Relaxed structures: amorphous Co70P15Zr15

A learned potential made each cell by melting and quenching, and DFT then relaxed it at 0 K.

A cell of the glass, with its volume free (Co69P15Zr15), relaxed in r2SCAN:
99
Lattice="10.727 0 0 0 10.727 0 0 0 10.727" pbc="T T T"
Co 2.441 0.326 0.138
P 4.557 10.129 0.208
Co 0.097 6.88 0.313
Co 6.428 0.584 0.36
Co 1.308 4.808 0.496
Zr 6.591 8.092 0.614
Co 9.668 4.814 1.044
Co 0.296 10.632 1.056
Co 2.463 6.662 1.303
Co 7.35 5.418 1.365
Co 3.241 8.92 1.397
Zr 7.643 2.676 1.484
P 1.704 1.868 1.718
Co 4.916 6.058 1.667
Zr 4.391 1.559 1.873
Co 3.079 4.086 1.867
Co 0.736 8.446 1.888
P 5.34 3.984 2.042
Co 9.099 7.31 1.999
Zr 8.333 10.259 1.988
Co 10.103 1.875 2.151
Co 5.435 9.909 2.346
Co 0.688 3.817 2.669
Co 0.43 6.172 2.733
P 4.657 7.919 2.715
Co 6.806 7.374 3.049
Co 9.069 4.25 3.237
Zr 2.198 10.333 3.309
P 6.468 0.664 3.559
Co 2.613 7.728 3.556
Co 10.26 9.43 3.594
Co 6.572 5.085 3.656
Co 8.22 1.994 3.947
Co 2.174 2.227 3.869
Co 5.938 2.772 3.875
P 9.935 0.712 4.04
Zr 2.736 5.165 4.109
P 8.481 8.306 4.076
Co 4.411 0.632 4.463
Co 8.571 6.181 4.483
Co 4.851 6.598 4.504
Co 10.491 2.674 4.77
Co 8.107 10.319 4.809
P 3.968 2.689 4.908
Co 0.01 4.905 4.853
Zr 5.776 9.117 4.918
Zr 0.502 7.728 5.187
Co 0.835 0.352 5.382
Co 5.231 4.306 5.599
P 3.179 7.405 5.677
Co 6.557 1.264 5.849
Co 3.035 9.541 5.84
Zr 7.906 3.786 5.941
Co 6.555 6.196 5.997
Co 2.844 1.051 6.285
Co 8.953 1.361 6.338
Co 9.815 9.708 6.284
Zr 1.791 3.32 6.372
Co 8.222 7.933 6.367
P 9.632 5.927 6.487
Co 4.849 0.012 7.049
Co 4.652 2.486 7.041
Co 1.083 5.776 7.075
Co 7.258 10.023 7.109
Co 4.837 8.271 7.21
P 1.171 9.808 7.154
Co 10.157 3.84 7.38
Zr 3.79 5.595 7.44
Co 0.357 1.433 7.491
Co 2.277 7.931 7.674
Co 6.098 4.297 7.991
Co 8.169 5.828 8.084
P 6.133 6.741 8.156
Zr 10.316 7.837 8.321
P 9.169 2.198 8.443
Co 9.271 10.526 8.418
Co 3.102 10.073 8.527
Co 2.369 1.644 8.574
Zr 6.73 1.629 8.614
Co 7.671 8.224 8.701
P 4.091 3.366 8.931
Co 1.861 4.129 8.859
Co 5.639 9.765 9.058
Co 10.399 5.199 9.31
Co 0.682 10.515 9.259
Co 1.779 6.387 9.428
Co 4.418 1.196 9.605
Co 8.139 3.99 9.689
Zr 4.015 7.69 9.773
P 7.719 10.031 9.929
Co 6.14 5.689 10.05
Zr 0.229 2.584 10.316
Co 1.547 8.685 10.341
Co 3.701 5.078 10.426
Co 8.615 6.487 10.36
Co 8.987 0.973 10.516
Co 5.642 3.282 10.547
Co 9.596 8.969 10.644
Co 2.823 2.782 10.684

A cell of the glass, with its volume free (Co71P15Zr15), relaxed in r2SCAN:
101
Lattice="10.8034 0 0 0 10.8034 0 0 0 10.8034" pbc="T T T"
Co 2.31 4.049 0.119
Co 4.889 5.107 0.066
Co 1.125 7.686 0.082
P 5.021 1 0.159
Co 9.1 1.935 0.201
P 0.228 0.761 0.348
Co 2.325 1.598 0.252
Co 9.098 10.255 0.316
Zr 6.814 3.152 0.612
Co 6.508 7.652 0.788
Co 4.216 7.863 0.793
Co 9.371 4.376 0.943
Co 2.874 9.79 0.903
Co 4.282 3.027 1.212
Co 0.671 5.591 1.372
Co 5.758 9.971 1.405
Co 0.283 9.426 1.591
Co 0.305 2.945 1.692
Co 7.423 0.744 1.797
Co 6.088 5.629 2.006
Co 8.544 6.25 2.007
Co 2.087 7.756 2.201
Co 9.857 0.652 2.262
P 2.441 2.808 2.334
Co 1.393 0.79 2.411
Zr 3.409 5.416 2.368
P 10.348 7.5 2.436
Co 8.668 2.775 2.616
Zr 8.136 9.049 2.571
Zr 4.212 0.812 2.722
Co 5.306 3.569 3.264
Co 10.076 4.748 3.264
Co 2.312 9.762 3.291
Zr 4.812 8.294 3.366
P 6.753 1.965 3.604
P 7.087 6.878 3.561
Co 1.618 4.233 3.733
Co 7.598 4.629 3.744
Co 0.914 6.492 3.797
Co 8.476 0.493 4.036
Co 6.269 10.465 3.987
Zr 10.731 2.28 4.29
Co 5.252 5.846 4.367
Co 9.222 6.85 4.542
Zr 10.712 9.549 4.461
P 2.369 8.231 4.845
P 2.133 0.637 4.926
Co 3.737 3.983 4.96
Co 2.886 6.123 5.07
Co 3.815 10.033 5.215
Co 8.041 2.574 5.335
P 9.045 4.559 5.443
Co 6.053 3.965 5.588
Co 0.386 4.888 5.599
Zr 5.106 1.357 5.704
Co 8.138 9.485 5.827
Co 2.059 2.704 5.944
P 5.872 9.352 5.882
P 9.313 0.717 6.006
Co 4.355 7.729 6.14
Zr 7.061 6.71 6.184
Co 0.879 7.109 6.235
Co 0.585 0.748 6.51
P 9.694 8.104 6.552
Co 4.62 5.512 6.756
Co 2.262 4.787 6.916
Co 7.487 0.854 7.173
Zr 1.816 9.472 7.223
Co 3.022 1.042 7.334
Co 4.22 3.221 7.313
Co 7.922 4.261 7.256
Co 9.69 5.98 7.288
P 6.4 2.788 7.43
Zr 10.248 2.971 7.393
Co 4.359 9.715 7.7
Co 2.818 6.958 7.867
Co 6.681 9.676 7.988
Co 8.3 7.98 8.218
Co 5.351 1.052 8.513
Co 0.168 7.935 8.49
Zr 9.507 10.389 8.475
Co 2.144 2.989 8.6
P 7.851 5.915 8.671
Co 1.008 0.996 8.832
Co 5.995 4.509 8.825
Co 3.583 4.921 8.887
Co 7.908 2.336 9.001
Zr 5.399 7.184 9.037
Zr 0.77 5.427 9.102
Co 3.214 0.152 9.462
Co 9.064 4.272 9.492
Co 2.892 8.547 9.532
Co 4.199 2.784 9.709
Co 0.233 2.958 10.048
Co 5.126 9.615 10.021
Co 0.873 9.811 10.013
P 7.426 9.088 10.083
Co 7.103 0.484 10.155
Co 2.878 6.339 10.606
Zr 9.401 7.445 10.611
Co 7.373 5.572 10.769

A cell of the glass, with its volume free (Co69P15Zr15), relaxed in r2SCAN:
99
Lattice="10.7246 0 0 0 10.7246 0 0 0 10.7246" pbc="T T T"
Co 0.593 5.532 0.193
Co 10.197 3.235 0.286
Zr 2.584 10.069 0.259
Co 2.884 6.951 0.536
Co 0.811 8.194 0.486
Co 5.173 6.048 0.6
Co 7.578 6.947 0.732
P 6.408 0.181 0.868
Zr 10.291 0.464 0.907
Zr 7.151 4.044 0.891
Co 3.118 4.602 1.076
P 9.776 7.109 1.085
Co 7.991 1.607 1.231
Co 1.726 1.882 1.179
P 4.738 2.865 1.298
Zr 5.032 8.746 1.619
Co 9.416 5.131 1.722
Co 4.302 0.808 1.806
Co 7.891 9.376 1.928
Co 0.896 3.96 2.023
P 9.302 3.022 2.421
Co 1.107 6.511 2.386
Co 10.303 8.956 2.404
P 6.342 6.351 2.523
Co 5.14 4.423 2.643
Co 3.859 6.587 2.629
Co 2.148 8.706 2.58
Co 2.072 0.366 2.947
Co 2.919 2.799 2.988
Co 8.516 7.119 2.992
Co 6.495 0.145 3.128
Co 9.012 0.751 3.305
Co 6.953 2.568 3.27
P 2.569 4.963 3.272
Co 0.434 2.294 3.599
Co 7.676 4.786 3.574
Co 4.131 10.315 3.843
Co 5.94 8.087 3.928
P 0.255 10.336 4.002
P 3.674 8.18 4.103
Zr 10.473 5.138 4.28
Co 0.361 7.948 4.407
Zr 4.743 2.158 4.615
Co 8.974 2.923 4.647
Zr 8.483 9.262 4.65
Zr 5.042 5.692 4.872
Co 2.374 6.547 4.903
Co 2.008 1.462 5.083
Co 2.164 3.951 5.142
Co 7.382 1.241 5.175
Co 7.776 6.441 5.174
Co 2.122 9.477 5.283
Co 5.92 10.244 5.421
Co 10.056 0.881 5.574
Co 6.845 3.771 5.675
P 10.055 7.074 6.091
P 6.38 7.924 6.104
Co 0.141 3.017 6.208
Co 3.815 0.156 6.253
Co 4.178 8.1 6.273
Co 10.581 9.359 6.673
Co 8.505 2.457 6.848
Co 0.882 5.369 6.826
P 4.96 4.02 6.875
Co 3.369 5.674 7.024
Co 1.798 7.684 7.049
Co 8.334 8.044 7.035
Co 8.325 10.659 7.001
Co 1.547 0.407 7.092
Zr 8.763 5.001 7.145
Co 5.406 1.867 7.172
Co 6.064 6.049 7.367
Zr 2.398 3.04 7.546
Zr 6.051 9.867 7.964
Co 3.051 9.501 8.085
P 7.215 1.528 8.307
Zr 10.155 1.293 8.386
Co 6.796 3.772 8.368
Co 3.752 0.928 8.476
P 9.069 9.41 8.619
Co 10.699 4.075 8.778
Zr 10.384 7.051 8.848
Co 2.069 5.646 9.013
Co 7.711 7.449 9.092
Co 0.612 9.638 9.052
Zr 4.596 7.497 9.185
P 2.046 7.906 9.371
Co 1.576 1.129 9.53
Zr 4.43 4.272 9.499
Co 8.497 2.755 9.648
P 6.639 5.694 9.575
Co 7.988 0.242 9.874
Co 8.842 5.217 9.945
Co 6 1.924 10.199
Co 1.697 3.541 10.227
Co 4.801 10.409 10.152
Co 3.524 2.031 10.438
Co 6.717 8.966 10.441
Co 9.207 8.871 10.688

A cell of the glass, with its volume free (Co71P15Zr15), relaxed in r2SCAN:
101
Lattice="10.8197 0 0 0 10.8197 0 0 0 10.8197" pbc="T T T"
Co 0.448 0.457 0.009
Co 1.976 5.417 0.396
Zr 3.514 7.743 0.448
Co 5.869 9.103 0.738
Co 5.113 0.941 0.918
Co 1.143 9.062 0.937
Zr 2.522 2.652 1.009
Co 2.865 10.764 0.993
Zr 10.425 7.013 1.097
Co 7.353 0.152 1.217
Co 6.321 5.127 1.24
Co 9.451 1.602 1.339
Co 7.038 2.583 1.5
Co 4.891 3.33 1.535
Co 9.631 9.701 1.521
Co 7.723 7.432 1.644
P 5.487 7.08 2.041
Co 3.798 5.464 2.125
Co 0.962 4.706 2.388
Zr 8.743 4.752 2.442
Co 1.982 6.969 2.563
P 2.625 9.192 2.614
Zr 0.756 0.349 2.733
P 10.649 2.848 2.72
P 7.879 9.561 2.794
Co 5.541 1.523 3.204
Zr 5.284 9.624 3.177
Co 3.393 0.625 3.334
P 3.731 3.548 3.302
Co 0.481 8.626 3.408
Co 9.053 7.813 3.452
P 0.007 6.344 3.581
Zr 8.31 1.601 3.706
Co 1.828 2.686 3.74
Co 6.329 3.655 3.679
Co 4.031 7.237 3.871
Co 9.585 10.136 4.15
Zr 6.727 6.556 4.347
Co 2.278 5.283 4.378
Co 4.643 5.041 4.664
Co 10.671 1.555 4.884
P 8.075 4.176 4.95
Co 7.498 9.463 4.988
Co 4.059 2.405 5.105
Co 9.211 6.133 5.062
P 2.21 1.091 5.246
Zr 10.782 4.151 5.233
Zr 2.509 9.057 5.185
Co 6.433 1.2 5.512
Co 0.996 6.864 5.481
Co 4.443 10.813 5.5
Co 5.364 8.418 5.658
Co 10.076 8.402 5.673
Co 0.387 10.4 5.883
P 3.301 4.238 6.13
Co 8.869 0.28 6.31
Co 3.43 6.699 6.263
Co 8.816 2.631 6.45
Zr 5.999 3.616 6.59
Co 7.889 7.793 6.714
Co 0.463 2.015 7.011
Co 8.127 5.242 6.998
Co 5.89 6.452 6.978
Co 6.576 10.096 6.968
Co 1.616 5.173 7.207
Co 10.264 6.386 7.216
Co 2.344 0.273 7.307
Co 4.905 1.111 7.495
Co 3.089 2.599 7.612
Co 1.304 8.393 7.571
Co 7.257 1.369 7.86
P 9.777 8.473 7.851
Zr 4.126 9.149 7.89
Co 10.343 4 7.98
Co 4.102 4.864 8.059
Co 0.172 10.636 8.207
Co 8.442 10.081 8.474
Co 9.575 1.592 8.616
Co 8.073 3.51 8.623
Co 6.588 8.311 8.633
Co 2.706 6.738 8.757
P 4.861 6.752 8.973
Co 6.379 5.084 9.088
Co 1.286 1.821 9.16
Co 2.29 3.968 9.388
Co 0.51 5.659 9.372
Zr 8.715 6.295 9.406
Co 3.414 1.056 9.494
Co 6.274 10.694 9.521
Co 2.057 9.855 9.553
Zr 5.316 2.828 9.715
Co 10.325 9.043 9.902
P 1.208 7.691 9.96
Co 7.77 1.76 10.267
P 4.345 10.088 10.354
P 9.11 0.054 10.475
Zr 10.406 3.526 10.642
Co 4.249 5.11 10.575
Co 6.289 6.99 10.608
Co 7.974 8.821 10.552
P 7.767 4.039 10.772
